Relaxed surfaces of ZrO (P-62m)

Miller indices refer to the conventional cell with roughly a = 5.2 Å, c = 3.2 Å. A slab's termination, or an adsorbate's site, needn't be the most stable one. Unless it was free, the lattice is the bulk crystal's, which may come from another functional.

A (10-11) slab (9 O and 9 Zr atoms), relaxed in RPBE:
18
Lattice="5.3441 0 0 2.6721 5.6399 0 0 0 22.4291" pbc="T T F"
O 4.355 3.521 7.679
Zr 5.263 5.286 8.172
O 2.146 1.837 8.562
Zr 5.356 1.949 8.629
Zr 2.655 3.995 8.988
O 4.268 0.362 9.639
O 4.272 5.195 10.135
Zr 2.671 1.502 10.772
O 2.159 3.684 11.215
Zr 5.352 3.684 11.215
Zr 5.343 0.226 11.657
O 4.272 2.173 12.294
O 1.596 1.366 12.79
Zr 2.655 3.373 13.441
Zr 5.356 5.418 13.801
O 7.49 5.531 13.868
Zr 5.263 2.081 14.257
O 4.355 3.846 14.75

A (10-11) slab with N added as an adsorbate (1 N, 9 O and 9 Zr atoms), relaxed in RPBE with the first 10 atoms held:
19
Lattice="5.3441 0 0 2.6721 5.6399 0 0 0 22.4291" pbc="T T F"
O 4.355 3.521 6.429
Zr 5.263 5.286 6.922
O 2.146 1.837 7.312
Zr 5.356 1.949 7.379
Zr 2.655 3.995 7.738
O 4.268 0.362 8.389
O 4.272 5.195 8.885
Zr 2.671 1.502 9.522
O 2.159 3.684 9.965
Zr 5.352 3.684 9.965
Zr 5.317 0.235 10.369
O 4.248 2.18 11.12
O 1.529 1.328 11.353
Zr 2.745 3.4 12.244
Zr 5.335 5.521 12.594
O 7.499 5.554 12.626
Zr 5.559 2.058 13.074
O 4.503 3.851 13.517
N 2.143 1.855 13.668

A (10-11) slab with N added as an adsorbate (1 N, 9 O and 9 Zr atoms), relaxed in RPBE with the first 10 atoms held:
19
Lattice="5.3441 0 0 2.6721 5.6399 0 0 0 22.4291" pbc="T T F"
O 4.355 3.521 6.429
Zr 5.263 5.286 6.922
O 2.146 1.837 7.312
Zr 5.356 1.949 7.379
Zr 2.655 3.995 7.738
O 4.268 0.362 8.389
O 4.272 5.195 8.885
Zr 2.671 1.502 9.522
O 2.159 3.684 9.965
Zr 5.352 3.684 9.965
Zr 5.358 0.221 10.393
O 4.273 2.18 11.079
O 1.543 1.384 11.474
Zr 2.67 3.366 12.245
Zr 5.375 5.496 12.559
O 7.547 5.475 12.59
Zr 5.063 1.997 13.085
O 4.424 3.997 13.51
N 3.105 1.714 13.601

A (0001) slab (30 O and 30 Zr atoms), relaxed in r2SCAN:
60
Lattice="5.2827 0 0 0 9.1498 0 0 0 30.9726" pbc="T T F"
Zr 5.035 6.208 7.638
Zr 2.394 7.517 7.638
O 4.756 4.661 9.137
O 2.115 9.063 9.137
Zr 0.007 0.039 9.232
Zr 2.649 4.536 9.232
O 1.558 6.376 9.206
O 4.2 7.348 9.206
O 4.288 1.77 9.257
O 1.647 2.805 9.257
Zr 2.665 1.513 10.623
Zr 0.023 3.062 10.623
Zr 0.013 6.101 10.759
Zr 2.654 7.624 10.759
Zr 0.024 0.004 12.314
O 2.164 0.002 12.308
O 4.232 1.852 12.25
O 1.59 2.723 12.25
Zr 2.665 4.571 12.314
O 4.805 4.573 12.308
O 1.588 6.429 12.342
O 4.23 7.296 12.342
Zr 2.665 1.53 13.861
Zr 0.024 3.045 13.861
Zr 0.019 6.098 13.919
Zr 2.66 7.627 13.919
Zr 0.021 0 15.486
O 2.161 0 15.486
O 4.234 1.854 15.466
O 1.592 2.721 15.466
Zr 2.662 4.575 15.486
O 4.802 4.575 15.486
O 1.592 6.429 15.507
O 4.234 7.296 15.507
Zr 2.66 1.523 17.053
Zr 0.019 3.052 17.053
Zr 0.024 6.105 17.111
Zr 2.665 7.62 17.111
O 4.23 1.854 18.631
O 1.588 2.721 18.631
Zr 2.665 4.579 18.658
O 4.805 4.577 18.664
O 1.59 6.426 18.723
O 4.232 7.298 18.723
Zr 0.024 9.146 18.658
O 2.164 9.148 18.664
Zr 2.654 1.526 20.213
Zr 0.013 3.049 20.213
Zr 0.023 6.088 20.349
Zr 2.665 7.637 20.349
Zr 2.649 4.614 21.74
O 1.647 6.345 21.715
O 4.288 7.38 21.715
Zr 0.007 9.111 21.74
O 2.115 0.086 21.835
O 4.2 1.801 21.766
O 1.558 2.774 21.766
O 4.756 4.488 21.835
Zr 2.394 1.633 23.334
Zr 5.035 2.942 23.334

A (31-40) slab (27 O and 27 Zr atoms), relaxed in r2SCAN with the first 23 atoms held:
54
Lattice="3.1945 0 0 0 19.0469 0 0 0 26.8977" pbc="T T F"
O 0 4.512 11.27
O 0 15.979 11.307
Zr 1.597 17.582 11.362
O 0 13.208 11.509
Zr 0 6.593 11.785
Zr 1.597 14.651 12.208
O 0 9.64 12.539
O 0 2.06 12.575
Zr 1.597 3.663 12.63
O 0 18.336 12.778
Zr 0 11.721 13.053
Zr 1.597 0.733 13.476
O 0 7.188 13.844
O 0 14.768 13.807
Zr 1.597 8.791 13.899
O 0 4.417 14.046
Zr 0 16.849 14.322
Zr 1.597 5.861 14.745
O 0 0.849 15.076
O 0 12.316 15.113
Zr 1.597 13.919 15.168
O 0 9.545 15.315
Zr 0 2.93 15.591
O 0 0.521 7.499
Zr 1.597 1.988 7.669
O 0 16.81 7.83
Zr 1.597 18.144 8.368
O 0 5.73 8.795
O 0 13.347 8.849
O 0 2.923 8.882
Zr 1.597 7.182 8.964
Zr 0 15.342 9.267
Zr 1.597 4.365 9.662
O 0 10.875 10.029
Zr 1.597 12.491 10.024
O 0 18.411 10.001
O 0 8.131 10.154
Zr 0 1.439 10.509
Zr 1.597 9.575 10.943
Zr 1.597 10.972 16.081
O 0 6.017 16.308
O 0 17.418 16.364
Zr 1.597 19.014 16.408
O 0 14.65 16.611
Zr 0 8.047 16.875
Zr 1.597 16.109 17.402
O 0 11.181 17.546
Zr 1.597 5.08 17.615
O 0 0.711 17.784
Zr 0 13.11 18.043
O 0 3.674 18.193
Zr 1.597 2.173 18.431
O 0 16.376 18.816
Zr 0 18.341 19.317

A (10-11) slab with O2 beyond the crystal's formula (26 O and 24 Zr atoms), relaxed in r2SCAN:
50
Lattice="5.2827 0 0 0 11.1597 0 0 0 28.0959" pbc="T T F"
O 4.257 0.396 8.773
O 4.155 3.515 9.22
O 1.615 9.128 9.243
Zr 5.094 5.233 9.704
Zr 2.657 10.884 9.705
Zr 5.127 1.867 10.073
O 4.679 7.408 10.093
O 1.963 1.83 10.168
Zr 2.559 7.529 10.178
Zr 2.499 3.96 10.519
Zr 5.247 9.539 10.57
O 1.476 5.951 11.175
O 4.136 0.326 11.267
O 4.103 5.15 11.648
O 1.483 10.761 11.663
Zr 2.521 1.498 12.313
Zr 5.179 7.075 12.282
O 2.023 3.663 12.727
O 4.704 9.243 12.73
Zr 5.164 3.667 12.752
Zr 2.558 9.247 12.752
Zr 5.193 0.254 13.186
Zr 2.531 5.821 13.16
O 4.103 2.136 13.808
O 1.472 7.709 13.776
O 1.472 1.435 14.32
O 4.103 7.009 14.288
Zr 2.531 3.324 14.936
Zr 5.193 8.891 14.91
Zr 5.164 5.477 15.344
Zr 2.558 11.057 15.344
O 2.023 5.481 15.369
O 4.704 11.061 15.365
Zr 5.179 2.069 15.814
Zr 2.521 7.646 15.783
O 4.103 3.995 16.448
O 1.483 9.543 16.433
O 4.136 8.819 16.829
O 1.476 3.194 16.921
Zr 5.247 10.765 17.525
Zr 2.499 5.185 17.577
Zr 2.559 1.615 17.918
O 1.963 7.314 17.928
O 4.679 1.737 18.003
Zr 5.127 7.278 18.023
Zr 5.094 3.912 18.392
Zr 2.657 9.421 18.391
O 1.615 0.016 18.853
O 4.155 5.63 18.876
O 4.257 8.748 19.323

A (10-11) slab with O2 beyond the crystal's formula (26 O and 24 Zr atoms), relaxed in r2SCAN:
50
Lattice="5.2827 0 0 0 11.1597 0 0 0 25.9701" pbc="T T F"
O 4.293 10.285 7.743
O 4.285 3.532 8.175
O 1.666 9.054 8.228
Zr 2.674 10.812 8.643
Zr 5.196 5.271 8.662
O 2.116 1.824 9.074
Zr 0.016 2.016 9.133
O 4.756 7.413 9.086
Zr 2.63 7.511 9.151
Zr 5.258 9.56 9.436
Zr 2.606 3.981 9.465
O 4.248 0.39 10.089
O 1.556 5.935 10.138
O 4.202 5.166 10.6
O 1.538 10.747 10.589
Zr 2.63 1.496 11.222
Zr 5.278 7.081 11.256
O 2.138 3.673 11.663
Zr 5.275 3.671 11.685
Zr 2.635 9.239 11.688
O 4.779 9.248 11.673
Zr 5.281 0.242 12.098
Zr 2.632 5.827 12.119
O 4.201 2.13 12.718
O 1.562 7.713 12.755
O 1.562 1.431 13.215
O 4.201 7.014 13.252
Zr 2.632 3.317 13.851
Zr 5.281 8.903 13.872
O 2.138 5.472 14.307
Zr 5.275 5.474 14.285
Zr 2.635 11.065 14.283
O 4.779 11.056 14.297
Zr 5.278 2.063 14.714
Zr 2.63 7.648 14.748
O 4.202 3.979 15.37
O 1.538 9.557 15.381
O 1.556 3.21 15.832
O 4.248 8.755 15.881
Zr 2.606 5.164 16.505
Zr 5.258 10.744 16.534
Zr 2.63 1.634 16.819
Zr 0.016 7.128 16.837
O 4.756 1.732 16.884
O 2.116 7.32 16.896
Zr 5.196 3.874 17.308
Zr 2.674 9.492 17.328
O 1.666 0.09 17.742
O 4.285 5.613 17.795
O 4.293 10.019 18.227

A (10-11) slab with Zr2 beyond the crystal's formula (13 O and 15 Zr atoms), relaxed in r2SCAN:
28
Lattice="5.2827 0 0 2.6413 5.5799 0 0 0 27.6025" pbc="T T F"
O 4.308 3.463 7.686
Zr 5.203 5.229 8.18
O 2.171 1.761 8.585
Zr 5.296 1.934 8.619
Zr 2.616 3.912 9
O 4.118 5.175 10.084
Zr 2.651 1.475 10.757
O 2.177 3.656 11.192
Zr 5.3 3.684 11.167
Zr 5.278 0.241 11.611
O 4.219 2.151 12.271
O 1.571 1.433 12.754
Zr 2.645 3.318 13.365
Zr 5.286 5.487 13.801
O 7.428 5.487 13.801
Zr 5.286 2.076 14.237
O 4.212 3.96 14.849
O 1.578 3.242 15.331
Zr 2.637 5.153 15.992
Zr 2.659 1.71 16.436
O 4.818 1.738 16.41
Zr 5.292 3.919 16.845
O 1.476 0.218 17.518
Zr 5.257 1.481 18.602
Zr 2.655 3.46 18.983
O 4.812 3.632 19.018
Zr 2.562 0.165 19.423
O 1.667 1.931 19.916
